Relaxed point defects in InSc3S6 (I41/amd)

Each is one defect in a periodic cell, named by the atoms that it adds and removes. Nearby atoms may have rearranged, and its site needn't be the most stable one. Unless it was free, the lattice is the bulk crystal's, which may come from another functional.

One S vacancy (In8S47Sc24, charge +2), relaxed in r2SCAN:
79
Lattice="-7.5742 -7.5742 0 7.5742 -7.5742 0 -3.7871 -3.7871 16.0513" pbc="T T T"
S -1.787 -13.329 0.104
S 1.788 -13.323 0.102
S -1.807 -5.691 0.064
S 1.806 -5.69 0.06
In -3.814 -9.367 1.359
In 3.813 -9.363 1.359
S -0.003 -7.474 2.542
S 0.002 -3.909 2.523
S 0.002 -11.688 2.56
Sc -2.062 -12.992 2.672
Sc 2.062 -12.997 2.674
Sc -1.716 -5.695 2.671
Sc 1.713 -5.699 2.668
S -3.915 -11.39 2.786
S -3.833 -7.371 2.782
S 3.838 -7.37 2.785
S -3.663 -3.814 2.783
S -2.066 -13.245 5.208
S -5.504 -5.67 5.21
S -2.064 -5.683 5.255
S 2.068 -5.683 5.253
Sc -3.777 -7.724 5.421
Sc 3.786 -7.723 5.427
Sc -3.828 -11.187 5.461
Sc 3.834 -11.186 5.456
S -2.03 -9.477 5.502
S 2.037 -9.476 5.502
S -5.575 -9.442 5.511
S 5.582 -9.442 5.51
In 0.001 -13.226 6.565
In 0.003 -5.68 6.588
S -3.788 -11.267 8.015
S 3.799 -11.269 8.01
Sc -9.454 -9.456 8.049
Sc -1.886 -9.464 8.043
Sc 1.897 -9.468 8.042
S -3.784 -7.663 7.993
S 3.791 -7.66 8
S -7.569 -11.268 8.081
S 0.001 -11.271 8.074
Sc -5.685 -9.457 8.053
S 0.009 -7.67 8.076
S -7.573 -7.644 8.064
In -3.79 -13.26 9.509
In -3.783 -5.692 9.496
S -9.354 -9.486 10.57
S -5.809 -9.468 10.573
S -1.765 -9.476 10.569
S 1.78 -9.494 10.568
Sc -7.569 -11.217 10.677
Sc -0.008 -11.223 10.677
Sc 0.021 -7.751 10.669
Sc -7.596 -7.744 10.668
S -5.856 -13.267 10.819
S -1.722 -13.268 10.819
S 1.701 -13.285 10.779
S -1.697 -5.709 10.78
S -0.021 -15.022 13.302
S -7.586 -11.576 13.293
S 0.011 -11.578 13.292
S 0.021 -7.451 13.304
Sc -5.567 -5.786 13.331
Sc -2.004 -5.784 13.332
S -3.786 -3.956 13.285
Sc -5.535 -13.276 13.397
Sc -2.042 -13.274 13.4
S -3.788 -11.509 13.53
S -3.786 -7.507 13.518
S -3.789 -15.068 13.559
In -7.565 -9.519 14.604
In -0.006 -9.521 14.604
Sc 3.791 -11.333 15.629
Sc -3.791 -15.183 16.044
S -5.576 -13.29 16.029
S -2 -13.292 16.031
Sc -3.787 -11.368 16.043
Sc -3.79 -7.592 16.042
S -5.521 -5.618 15.984
S -2.052 -5.622 15.984

One Sc vacancy (In8S48Sc23, charge -3), relaxed in r2SCAN:
79
Lattice="-7.5742 -7.5742 0 7.5742 -7.5742 0 -3.7871 -3.7871 16.0513" pbc="T T T"
S -1.802 -13.286 0.04
S 1.808 -13.289 0.044
Sc 0.001 -7.576 -0.002
S -1.769 -5.666 0.033
S 1.766 -5.663 0.033
Sc -0.003 -3.635 0.013
In -3.825 -9.516 1.375
In 3.831 -9.518 1.375
S 0.003 -11.524 2.497
S -0.001 -7.442 2.534
Sc -1.692 -13.363 2.597
Sc 1.699 -13.363 2.6
Sc -1.759 -5.678 2.606
Sc 1.756 -5.675 2.607
S -0.001 -3.926 2.572
S -3.777 -11.54 2.794
S -3.754 -7.458 2.78
S 3.756 -7.456 2.776
S -3.795 -3.966 2.795
S 0.003 -15.013 2.909
S -2.113 -13.231 5.282
Sc -3.794 -11.212 5.348
Sc 3.796 -7.718 5.346
S -5.46 -5.657 5.282
S -2.06 -5.683 5.253
S 2.065 -5.685 5.253
Sc 3.795 -11.215 5.352
Sc -3.788 -7.711 5.358
S -5.557 -9.458 5.516
S -2.019 -9.467 5.504
S 2.022 -9.47 5.495
S 5.561 -9.465 5.507
In 0.002 -13.279 6.5
In 0.002 -5.681 6.564
S -3.795 -11.266 7.983
S 3.796 -11.274 7.986
Sc -1.893 -9.468 8.024
Sc 1.888 -9.487 8.015
Sc -5.672 -9.448 8.033
S 3.778 -7.668 7.98
S -3.775 -7.648 7.994
Sc -1.892 -1.893 8.023
S -7.563 -11.268 8.068
S -0.009 -11.288 8.053
S -7.581 -7.662 8.062
S 0.01 -7.671 8.065
In -3.786 -13.255 9.483
In -3.787 -5.658 9.549
S -9.347 -9.471 10.539
S -1.766 -9.47 10.544
S 1.772 -9.479 10.531
S -5.807 -9.466 10.553
Sc -7.581 -11.218 10.702
Sc 0.003 -11.225 10.691
Sc -7.58 -7.722 10.696
Sc 0.008 -7.725 10.7
S -5.85 -13.251 10.794
S -1.725 -13.253 10.795
S 1.675 -13.28 10.766
S -1.672 -5.705 10.767
S -3.786 -3.928 13.138
S 0.008 -14.972 13.252
S -7.541 -11.481 13.272
S -0.033 -11.479 13.268
S -0.005 -7.398 13.254
Sc -5.54 -13.262 13.44
Sc -2.026 -13.26 13.441
Sc -5.486 -5.575 13.448
S -3.784 -15.013 13.473
S -3.783 -11.496 13.514
S -3.788 -7.412 13.547
Sc -2.09 -5.577 13.452
In -7.615 -9.42 14.672
In 0.041 -9.421 14.672
Sc -3.781 -15.301 16.032
S -5.552 -13.276 16.015
S -2.015 -13.271 16.014
S -5.592 -5.648 16.004
S -1.982 -5.65 16.008

One Sc vacancy (In8S48Sc23, charge -2, atomic moments summing to 0.6 μB), relaxed in r2SCAN:
79
Lattice="-7.5742 -7.5742 0 7.5742 -7.5742 0 -3.7871 -3.7871 16.0513" pbc="T T T"
S -1.801 -13.282 0.029
S 1.804 -13.286 0.027
S -1.77 -5.666 0.037
S 1.768 -5.663 0.037
Sc -0.004 -3.661 0.039
In -3.81 -9.505 1.38
In 3.814 -9.506 1.385
S 0.004 -11.547 2.483
S 0.001 -7.442 2.532
Sc -1.738 -13.329 2.559
Sc 1.739 -13.337 2.557
Sc -1.753 -5.677 2.614
Sc 1.754 -5.674 2.615
S 0 -3.919 2.578
S -0.002 -15.065 2.767
S -3.781 -11.534 2.785
S -3.752 -7.449 2.769
S 3.755 -7.446 2.766
S -3.792 -3.963 2.786
S -2.078 -13.257 5.242
S -5.497 -5.683 5.24
Sc -3.783 -11.22 5.349
Sc 3.789 -7.723 5.346
S -2.066 -5.683 5.251
S 2.069 -5.685 5.251
Sc 3.781 -11.221 5.351
Sc -3.783 -7.719 5.352
S -5.551 -9.467 5.504
S -2.015 -9.469 5.5
S 2.015 -9.47 5.496
S 5.554 -9.472 5.501
In 0.001 -13.264 6.53
In 0.001 -5.679 6.561
S -3.788 -11.274 7.977
S 3.789 -11.278 7.979
Sc -5.674 -9.459 8.026
Sc -1.893 -9.468 8.024
Sc 1.888 -9.478 8.021
S -3.781 -7.653 7.981
S 3.783 -7.665 7.974
Sc -1.893 -1.894 8.024
S -7.568 -11.271 8.074
S -0.004 -11.282 8.067
S -7.575 -7.66 8.069
S 0.003 -7.663 8.071
In -3.786 -13.258 9.487
In -3.787 -5.673 9.519
S -9.339 -9.465 10.547
S -1.771 -9.467 10.548
S 1.766 -9.47 10.544
S -5.8 -9.466 10.551
Sc -7.574 -11.213 10.702
Sc -0.002 -11.217 10.696
Sc -7.566 -7.715 10.697
Sc -0.003 -7.717 10.699
S -5.854 -13.252 10.796
S -1.718 -13.253 10.796
S 1.712 -13.252 10.81
S -1.708 -5.679 10.807
S 0.007 -14.974 13.263
S -7.541 -11.492 13.281
S -0.031 -11.489 13.279
S -0.003 -7.404 13.263
S -3.783 -3.872 13.282
Sc -5.538 -13.263 13.431
Sc -2.032 -13.259 13.433
S -3.784 -15.018 13.468
S -3.786 -11.495 13.514
Sc -5.525 -5.604 13.491
Sc -2.045 -5.612 13.489
S -3.788 -7.391 13.563
In -7.599 -9.432 14.662
In 0.025 -9.433 14.667
Sc -3.781 -15.277 16.007
S -5.553 -13.274 16.009
S -2.014 -13.27 16.01
Sc -3.786 -11.362 16.049
S -5.589 -5.652 16.019
S -1.983 -5.655 16.017

One interstitial S atom (In8S49Sc24, charge -2), loosely relaxed in r2SCAN:
81
Lattice="-7.5742 -7.5742 0 7.5742 -7.5742 0 -3.7871 -3.7871 16.0513" pbc="T T T"
S -1.788 -13.304 0.042
Sc -0.023 -7.555 0.004
S 1.782 -5.736 0.035
Sc -0.222 -11.226 0.084
S -1.843 -5.722 0.086
S -4.779 -7.369 0.531
In 3.793 -9.459 1.403
In -3.85 -9.408 1.499
Sc -5.641 -5.819 2.362
S 0.048 -15.056 2.497
S 0.007 -3.913 2.524
Sc -1.67 -13.297 2.629
S 0.041 -11.543 2.556
S 0.046 -7.435 2.555
Sc 1.766 -5.647 2.616
Sc -1.721 -5.688 2.728
S -3.76 -3.95 2.749
S -3.753 -11.498 2.787
S 3.799 -7.41 2.776
S -3.556 -7.433 3.162
S -5.499 -5.681 5.211
S -2.056 -13.257 5.259
S 2.098 -5.661 5.255
Sc -3.757 -11.184 5.386
Sc 3.765 -11.226 5.352
Sc 3.797 -7.716 5.356
S -2.025 -5.62 5.36
S 2.018 -9.46 5.497
S 5.55 -9.47 5.491
S -5.532 -9.454 5.568
S -1.986 -9.467 5.588
Sc -3.761 -7.668 5.561
In 0.04 -13.244 6.533
In 0.06 -5.66 6.598
Sc -1.882 -17.025 8.013
S -3.78 -11.276 8.009
S 3.789 -11.267 7.977
Sc 1.898 -9.473 8.022
S 3.789 -7.66 7.974
S 0.009 -11.279 8.089
S -7.563 -11.248 8.085
Sc -5.674 -9.462 8.075
Sc -1.88 -9.479 8.075
S -3.778 -7.675 8.127
S 0.022 -7.668 8.08
S -7.568 -7.649 8.081
In -3.78 -13.266 9.5
In -3.8 -5.632 9.532
S -9.367 -9.459 10.536
S -5.826 -9.468 10.595
S -1.749 -9.471 10.595
S 1.793 -9.484 10.55
Sc -7.598 -11.213 10.68
Sc 0.007 -11.218 10.702
Sc -7.591 -7.72 10.709
Sc 0.032 -7.733 10.683
S -1.724 -13.251 10.816
S -5.866 -13.243 10.77
S 1.692 -13.247 10.802
S -1.702 -5.708 10.762
S -7.651 -11.553 13.2
S 0.021 -7.459 13.245
S -0.031 -15.008 13.285
S -0.024 -11.532 13.283
Sc -2.087 -13.281 13.443
Sc -5.576 -13.187 13.398
S -3.939 -7.541 13.414
Sc -2.104 -5.858 13.368
Sc -5.575 -5.687 13.429
S -3.89 -14.949 13.471
S -3.793 -11.457 13.51
S -3.748 -3.994 13.473
In -7.654 -9.554 14.647
In 0.014 -9.482 14.649
S -2.243 -16.57 15.805
S -2.046 -6.154 15.836
S -2.029 -13.196 16.027
S -5.662 -13.143 15.97
Sc -11.037 -11.403 16.003
Sc -3.917 -7.651 15.989
S -5.562 -5.645 16.006

One interstitial Sc atom (In8S48Sc25, charge +3), loosely relaxed in r2SCAN:
81
Lattice="-7.5742 -7.5742 0 7.5742 -7.5742 0 -3.7871 -3.7871 16.0513" pbc="T T T"
S 1.77 -13.212 0.048
S -1.816 -13.256 0.055
S -1.782 -9.448 0.1
S 1.776 -5.686 0.052
S -1.818 -5.63 0.054
S 1.748 -1.867 0.069
In 3.762 -9.444 1.332
S 0.059 -15.058 2.547
S -0.086 -11.463 2.542
Sc -1.844 -13.306 2.615
Sc 1.824 -13.201 2.618
S -0.087 -7.421 2.55
Sc 1.815 -5.692 2.62
Sc -1.851 -5.587 2.617
S 0.057 -3.84 2.55
S -3.835 -11.363 2.725
In -1.76 -9.46 2.689
Sc -5.81 -9.443 2.66
S -3.855 -7.514 2.718
S 3.764 -7.412 2.745
S -3.812 -3.899 2.746
S -2.093 -13.23 5.181
S 2.019 -5.671 5.199
S -5.552 -5.63 5.202
S -2.092 -5.647 5.185
Sc -3.843 -11.279 5.322
S -5.617 -9.441 5.291
S -2.037 -9.439 5.26
Sc -3.841 -7.597 5.322
Sc 3.758 -11.16 5.385
Sc 3.76 -7.714 5.386
S 1.98 -9.436 5.467
S 5.535 -9.437 5.465
In -0.043 -13.224 6.559
In -0.043 -5.659 6.564
S -3.814 -11.216 7.888
S -3.811 -7.662 7.889
S 3.761 -11.262 7.956
S -7.596 -11.246 8.035
S -0.036 -11.228 8.018
Sc -5.732 -9.444 8.042
Sc 1.882 -9.438 8.018
Sc 5.641 -9.446 8.015
S -7.595 -7.65 8.013
S -0.036 -7.642 8.043
S 3.761 -7.619 7.956
Sc -1.897 -9.439 8.061
In -3.822 -13.205 9.46
In -3.791 -5.673 9.464
S -9.376 -9.443 10.532
S -5.822 -9.444 10.5
S -1.804 -9.438 10.507
S 1.752 -9.438 10.535
Sc -0.006 -11.189 10.641
Sc -7.613 -7.696 10.636
S -1.741 -13.214 10.75
Sc -7.616 -11.194 10.66
Sc -0.009 -7.688 10.67
S -5.874 -13.217 10.8
S 1.698 -13.24 10.752
S -1.744 -5.667 10.806
S -0.022 -14.959 13.242
S -0.023 -11.505 13.246
Sc -2.06 -13.23 13.341
S -7.596 -11.5 13.283
S -0.019 -7.388 13.289
Sc -5.557 -5.664 13.345
Sc -5.587 -13.228 13.411
Sc -2.033 -5.663 13.433
S -3.833 -15.003 13.465
S -3.832 -11.455 13.47
S -3.789 -7.437 13.474
S -3.787 -3.889 13.471
In -0.019 -9.457 14.592
In -7.596 -9.431 14.589
Sc -3.821 -15.118 15.922
Sc 3.782 -11.358 15.927
Sc -3.824 -11.348 15.931
Sc -3.782 -7.538 15.934
S -2.024 -13.231 15.967
S -5.593 -5.663 15.97

One interstitial Sc atom (In8S48Sc25, charge +2, atomic moments summing to 0.7 μB), loosely relaxed in r2SCAN:
81
Lattice="-7.5742 -7.5742 0 7.5742 -7.5742 0 -3.7871 -3.7871 16.0513" pbc="T T T"
S -1.815 -13.267 0.045
S 1.775 -13.214 0.04
S -1.752 -9.442 0.021
S 1.779 -5.679 0.041
S -1.815 -5.618 0.042
S 1.764 -1.868 0.063
In 3.756 -9.444 1.332
S 0.049 -15.072 2.545
S -0.083 -11.505 2.519
S -0.087 -7.384 2.518
S 0.061 -3.807 2.545
Sc -1.843 -13.312 2.613
Sc 1.825 -13.215 2.619
Sc 1.822 -5.676 2.618
Sc -1.837 -5.568 2.61
S -3.85 -11.361 2.743
Sc -5.782 -9.431 2.661
In -1.738 -9.448 2.694
S -3.837 -7.515 2.743
S 3.758 -7.415 2.746
S -3.816 -3.899 2.745
S -2.092 -13.244 5.191
S 2.013 -5.679 5.209
S -5.559 -5.63 5.209
S -2.091 -5.639 5.19
Sc -3.845 -11.283 5.34
S -5.627 -9.442 5.3
S -2.08 -9.442 5.34
Sc -3.843 -7.6 5.341
Sc 3.753 -11.166 5.381
Sc 3.754 -7.714 5.383
S 1.973 -9.44 5.468
S 5.531 -9.441 5.466
In -0.045 -13.221 6.562
In -0.045 -5.664 6.565
S -3.823 -11.225 7.909
S -3.822 -7.655 7.912
S 3.758 -11.256 7.957
S -7.6 -11.245 8.035
S -0.038 -11.226 8.025
Sc -5.733 -9.447 8.034
Sc -1.914 -9.438 8.035
Sc 1.875 -9.439 8.02
Sc 5.64 -9.447 8.016
S -7.597 -7.654 8.015
S -0.038 -7.645 8.048
S 3.759 -7.63 7.957
In -3.835 -13.211 9.464
In -3.8 -5.669 9.468
S -9.371 -9.446 10.534
S -5.819 -9.445 10.499
S -1.812 -9.441 10.511
S 1.745 -9.439 10.538
Sc -0.018 -11.187 10.642
Sc -7.607 -7.698 10.634
S -1.74 -13.223 10.741
Sc -7.608 -11.198 10.656
Sc -0.021 -7.691 10.67
S -5.882 -13.224 10.802
S 1.694 -13.237 10.763
S -1.748 -5.662 10.807
S -0.015 -14.96 13.236
S -0.019 -11.506 13.244
Sc -2.058 -13.234 13.334
S -7.591 -11.498 13.272
S -0.016 -7.387 13.282
S -3.819 -15.012 13.45
Sc -5.574 -13.229 13.427
S -3.814 -11.45 13.447
Sc -5.556 -5.662 13.353
Sc -2.027 -5.658 13.438
S -3.784 -7.431 13.472
S -3.784 -3.889 13.473
In -0.019 -9.454 14.591
In -7.598 -9.434 14.588
Sc -3.824 -15.121 15.92
Sc -3.825 -11.339 15.919
Sc -3.774 -7.535 15.939
Sc -3.785 -3.784 15.938
S -2.025 -13.23 15.956
S -5.589 -5.663 15.97

One interstitial In atom (In9S48Sc24, charge +3), loosely relaxed in r2SCAN:
81
Lattice="-7.5742 -7.5742 0 7.5742 -7.5742 0 -3.7871 -3.7871 16.0513" pbc="T T T"
S -1.794 -13.239 0.018
S 1.797 -13.239 0.02
S -1.8 -5.696 0.019
S 1.8 -5.692 0.02
In -3.818 -9.467 1.353
In 3.82 -9.468 1.354
S -0.002 -14.992 2.489
S -0.001 -11.466 2.524
S -0.001 -7.474 2.53
S -0.002 -3.942 2.488
Sc -1.814 -13.33 2.602
Sc 1.809 -13.329 2.603
Sc -1.81 -5.611 2.6
Sc 1.805 -5.609 2.604
S -3.765 -11.51 2.748
S -3.76 -7.428 2.749
S -3.813 -3.936 2.748
S 3.758 -7.428 2.75
In 0.002 -9.47 3.979
S -2.045 -13.226 5.209
S -5.529 -5.652 5.209
S -2.046 -5.708 5.207
S 2.045 -5.71 5.21
Sc -3.863 -11.276 5.354
Sc 3.861 -11.274 5.353
S -1.996 -9.468 5.433
S 1.998 -9.466 5.433
Sc -3.86 -7.659 5.355
Sc 3.864 -7.66 5.354
S -5.527 -9.467 5.467
S 5.53 -9.468 5.465
In 0.001 -13.29 6.601
In -0.003 -5.649 6.599
S -3.771 -11.265 7.935
S 3.771 -11.269 7.933
S -3.77 -7.663 7.935
S 3.776 -7.664 7.935
S -7.571 -11.251 8.046
S 0.003 -11.254 8.035
Sc -5.668 -9.463 8.035
Sc 5.67 -9.472 8.031
S -7.576 -7.686 8.048
S 0.002 -7.678 8.038
Sc -1.888 -9.465 8.121
Sc 1.893 -9.465 8.12
In -3.785 -13.252 9.46
In -3.785 -5.677 9.464
S -9.358 -9.467 10.534
S -5.794 -9.472 10.537
S -1.776 -9.469 10.568
S 1.776 -9.467 10.567
Sc -7.581 -11.206 10.657
Sc 0.001 -11.23 10.667
Sc -7.572 -7.734 10.66
Sc -0.003 -7.706 10.672
S -5.862 -13.252 10.751
S -1.711 -13.257 10.754
S 1.712 -13.257 10.754
S -1.713 -5.68 10.758
S 0 -14.976 13.255
Sc -5.555 -13.254 13.34
Sc -2.017 -13.257 13.343
S -7.575 -11.534 13.255
S 0.002 -11.534 13.255
S -0.002 -7.4 13.258
S -3.788 -15.028 13.438
S -3.786 -11.483 13.444
Sc -5.531 -5.688 13.353
Sc -2.045 -5.677 13.358
S -3.786 -7.46 13.471
S -3.791 -3.905 13.472
In -7.575 -9.467 14.555
In 0.001 -9.467 14.558
Sc -3.785 -15.143 15.884
Sc -3.785 -11.359 15.891
S -5.569 -13.252 15.973
S -2.002 -13.252 15.976
Sc 3.789 -11.351 15.973
Sc -3.791 -7.587 15.972
S -5.566 -5.68 15.967
S -2.01 -5.684 15.97

One interstitial In atom (In9S48Sc24, charge +1), relaxed in r2SCAN:
81
Lattice="-7.5742 -7.5742 0 7.5742 -7.5742 0 -3.7871 -3.7871 16.0513" pbc="T T T"
S -1.82 -13.27 0.027
S 1.775 -13.199 0.027
S 1.78 -5.689 0.026
S -1.823 -5.617 0.025
S 1.745 -1.873 0.035
In 3.766 -9.442 1.313
S 0.063 -15.012 2.521
S -0.103 -11.502 2.496
S -0.103 -7.38 2.489
S 0.076 -3.863 2.519
Sc -1.868 -13.298 2.612
Sc 1.816 -13.169 2.615
Sc 1.823 -5.707 2.611
Sc -1.854 -5.572 2.609
In -5.812 -9.43 2.69
In -1.748 -9.44 2.714
S 3.763 -7.429 2.746
S -3.812 -3.883 2.747
S -3.819 -11.4 2.769
S -3.812 -7.481 2.767
S -2.085 -13.254 5.209
S 2.016 -5.687 5.212
S -5.558 -5.63 5.213
S -2.083 -5.637 5.207
S -5.615 -9.446 5.336
Sc -3.835 -11.295 5.365
Sc 3.76 -11.172 5.382
S -2.089 -9.445 5.388
Sc 3.759 -7.715 5.381
Sc -3.833 -7.595 5.364
S 1.977 -9.444 5.465
S 5.539 -9.444 5.467
In -0.035 -13.231 6.572
In -0.033 -5.665 6.572
S -3.815 -11.237 7.933
S -3.813 -7.654 7.933
S 3.761 -11.252 7.961
S -7.596 -11.244 8.046
S -0.034 -11.23 8.031
Sc -5.722 -9.452 8.031
Sc 5.645 -9.451 8.021
Sc -1.91 -9.444 8.039
Sc 1.874 -9.446 8.018
S -7.592 -7.663 8.03
S 3.759 -7.642 7.96
S -0.034 -7.654 8.05
In -3.835 -13.225 9.472
In -3.799 -5.665 9.474
S -9.371 -9.451 10.542
S -5.814 -9.449 10.508
S -1.814 -9.444 10.532
S 1.744 -9.444 10.54
Sc -0.025 -11.188 10.643
Sc -7.606 -7.705 10.646
S -1.736 -13.232 10.741
Sc -7.603 -11.202 10.664
Sc -0.024 -7.697 10.669
S -5.885 -13.231 10.804
S 1.686 -13.238 10.753
S -1.743 -5.661 10.805
S -0.009 -14.955 13.236
S -0.014 -11.509 13.236
Sc -2.056 -13.233 13.337
S -7.587 -11.5 13.268
S -0.012 -7.386 13.271
Sc -5.548 -5.656 13.342
S -3.812 -15.015 13.434
Sc -5.566 -13.23 13.437
S -3.806 -11.447 13.425
S -3.781 -7.434 13.449
Sc -2.022 -5.656 13.437
S -3.779 -3.88 13.449
In -0.022 -9.454 14.582
In -7.603 -9.434 14.583
Sc -3.835 -15.118 15.914
S -2.032 -13.23 15.949
Sc -3.834 -11.338 15.906
Sc 3.793 -11.343 15.925
Sc -3.779 -7.55 15.924
S -5.54 -13.228 16.045
S -5.577 -5.66 15.952

One interstitial In atom (In9S48Sc24, charge +2, atomic moments summing to 0.7 μB), relaxed in r2SCAN:
81
Lattice="-7.5742 -7.5742 0 7.5742 -7.5742 0 -3.7871 -3.7871 16.0513" pbc="T T T"
S -1.82 -13.265 0.035
S 1.772 -13.205 0.036
S -1.77 -9.442 0.026
S 1.779 -5.686 0.035
S -1.823 -5.624 0.036
S 1.745 -1.873 0.061
In 3.765 -9.444 1.32
S 0.052 -15.016 2.531
S -0.098 -11.475 2.516
S -0.095 -7.407 2.516
S 0.061 -3.864 2.529
Sc -1.863 -13.293 2.614
Sc 1.81 -13.172 2.615
Sc 1.818 -5.708 2.614
Sc -1.854 -5.584 2.614
In -5.818 -9.435 2.689
In -1.765 -9.441 2.693
S -3.811 -7.496 2.749
S 3.763 -7.424 2.745
S -3.812 -3.89 2.744
S -3.813 -11.386 2.75
S -2.082 -13.25 5.203
S 2.024 -5.677 5.206
S -5.55 -5.637 5.206
S -2.082 -5.639 5.203
S -5.607 -9.447 5.307
S -2.055 -9.444 5.342
Sc -3.818 -11.293 5.355
Sc 3.761 -11.169 5.381
Sc 3.761 -7.717 5.382
Sc -3.818 -7.597 5.354
S 1.981 -9.443 5.468
S 5.54 -9.443 5.469
In -0.03 -13.231 6.566
In -0.03 -5.661 6.568
S -3.816 -11.229 7.92
S -3.813 -7.657 7.92
S 3.763 -11.26 7.957
S -7.593 -11.245 8.043
S -0.032 -11.232 8.026
Sc -5.727 -9.448 8.043
Sc -1.902 -9.442 8.04
Sc 1.88 -9.444 8.019
Sc 5.643 -9.449 8.018
S -7.592 -7.659 8.025
S -0.031 -7.647 8.047
S 3.761 -7.632 7.958
In -3.831 -13.219 9.47
In -3.798 -5.667 9.473
S -9.373 -9.45 10.537
S -5.818 -9.447 10.504
S -1.806 -9.442 10.513
S 1.749 -9.444 10.536
Sc -0.017 -11.189 10.642
Sc -7.613 -7.701 10.644
S -1.739 -13.225 10.745
Sc -7.609 -11.201 10.664
Sc -0.014 -7.695 10.67
S -5.881 -13.225 10.803
S 1.69 -13.241 10.752
S -1.743 -5.665 10.805
S -0.016 -14.957 13.24
S -0.019 -11.507 13.241
Sc -2.059 -13.232 13.339
S -7.594 -11.501 13.275
S -0.019 -7.387 13.278
Sc -5.555 -5.659 13.341
S -3.821 -15.01 13.446
Sc -5.577 -13.232 13.429
S -3.819 -11.453 13.444
Sc -2.028 -5.659 13.43
S -3.787 -7.434 13.456
S -3.785 -3.885 13.457
In -0.022 -9.454 14.585
In -7.602 -9.434 14.586
Sc -3.832 -15.117 15.915
Sc -3.831 -11.343 15.915
Sc 3.786 -11.349 15.923
Sc -3.784 -7.548 15.922
S -2.029 -13.231 15.957
S -5.585 -5.662 15.958

S in place of one Sc atom (In8S49Sc23, charge +1), loosely relaxed in r2SCAN:
80
Lattice="-7.5742 -7.5742 0 7.5742 -7.5742 0 -3.7871 -3.7871 16.0513" pbc="T T T"
S -1.801 -13.256 0.028
S 1.79 -13.258 0.029
S -1.794 -5.686 0.035
S 1.797 -5.681 0.032
In -3.789 -9.452 1.429
In 3.787 -9.474 1.458
S -0.004 -15.016 2.509
S -0.009 -11.482 2.505
S 0.002 -7.443 2.517
S 0.005 -3.911 2.511
Sc -1.753 -13.248 2.643
Sc 1.742 -13.245 2.638
Sc -1.746 -5.676 2.642
Sc 1.753 -5.67 2.651
S -3.783 -11.51 2.771
S -3.789 -7.401 2.768
S 3.789 -7.402 2.768
S -3.789 -3.95 2.785
S -2.059 -13.23 5.257
S -5.515 -5.658 5.259
S -2.072 -5.668 5.259
S 2.074 -5.668 5.261
Sc -3.793 -11.202 5.374
Sc 3.798 -11.202 5.384
Sc -3.807 -7.699 5.366
Sc 3.81 -7.696 5.365
S -5.552 -9.457 5.5
S 5.554 -9.457 5.495
S -2.006 -9.445 5.46
S 2.011 -9.443 5.46
In -0.002 -13.242 6.586
In -0.002 -5.682 6.579
Sc -1.843 -9.382 7.908
Sc 1.857 -9.377 7.908
Sc -1.892 -17.026 8.029
S -3.707 -11.204 8.009
S 3.721 -11.2 8.015
Sc -5.659 -9.453 8.034
S -3.767 -7.641 7.982
S 3.782 -7.639 7.98
S -7.567 -11.252 8.057
S 0.006 -11.23 8.109
S 0.006 -7.652 8.091
S -7.565 -7.65 8.083
In -3.824 -13.212 9.476
In -3.742 -5.64 9.477
S -9.345 -9.462 10.554
S -5.799 -9.461 10.558
Sc 0.004 -11.385 10.688
Sc -7.573 -11.249 10.659
S -1.632 -9.362 10.724
S 1.638 -9.362 10.722
Sc -7.573 -7.745 10.681
S 1.74 -13.252 10.791
S -5.837 -13.223 10.792
S -1.734 -13.25 10.794
S -1.731 -5.649 10.794
S 0.003 -8.112 10.899
S 0.003 -7.537 13.106
S -0.003 -15.01 13.279
Sc -5.476 -13.195 13.317
S -7.576 -11.563 13.271
S -0.001 -11.566 13.263
Sc -2.097 -5.635 13.319
Sc -2.025 -13.292 13.416
Sc -5.551 -5.723 13.41
S -3.789 -15.021 13.492
S -3.731 -11.47 13.505
S -3.791 -7.455 13.497
S -3.842 -3.905 13.498
In -0.004 -9.553 14.632
In -7.572 -9.504 14.604
S -5.622 -13.272 15.936
S -1.957 -5.698 15.939
Sc -3.796 -15.143 16.028
S -1.984 -13.26 16.005
Sc -3.798 -11.376 16.046
Sc -3.786 -7.565 16.037
S -5.596 -5.682 16.001
Sc -3.784 -3.799 16.039
